Relaxed structures from a DFT study of a free-standing 1.01 nm diameter [100] nanowire of Mo (Im-3m); 16 atoms per repeat

They can include metastable forms, forms that only their symmetry keeps from distorting, and reference structures, such as a clean host or a free molecule. Many lattices were held, and may come from another functional.

A wire (16 Mo atoms), relaxed in PBEsol:
16
Lattice="3.1541 0 0 0 20.5 0 0 -10.25 17.7535" pbc="T F F"
Mo 1.577 4.018 5.634
Mo 0 6.232 5.634
Mo 0 2.028 5.779
Mo 1.577 8.222 5.779
Mo 1.577 1.882 7.77
Mo 0 4.036 7.788
Mo 1.577 6.214 7.788
Mo 0 8.368 7.771
Mo 0 1.882 9.983
Mo 1.577 4.036 9.966
Mo 0 6.214 9.966
Mo 1.577 8.368 9.983
Mo 1.577 2.028 11.974
Mo 0 8.222 11.974
Mo 0 4.018 12.12
Mo 1.577 6.232 12.12

A wire (16 Mo atoms), relaxed in r2SCAN:
16
Lattice="3.1541 0 0 0 20.5 0 0 -10.25 17.7535" pbc="T F F"
Mo 1.577 4.003 5.606
Mo 0 6.247 5.605
Mo 0 1.988 5.739
Mo 1.577 8.261 5.739
Mo 1.577 1.854 7.756
Mo 0 4.026 7.778
Mo 1.577 6.224 7.778
Mo 0 8.396 7.756
Mo 0 1.854 9.998
Mo 1.577 4.026 9.975
Mo 0 6.224 9.975
Mo 1.577 8.396 9.998
Mo 1.577 1.988 12.014
Mo 0 8.262 12.014
Mo 0 4.003 12.148
Mo 1.577 6.247 12.148
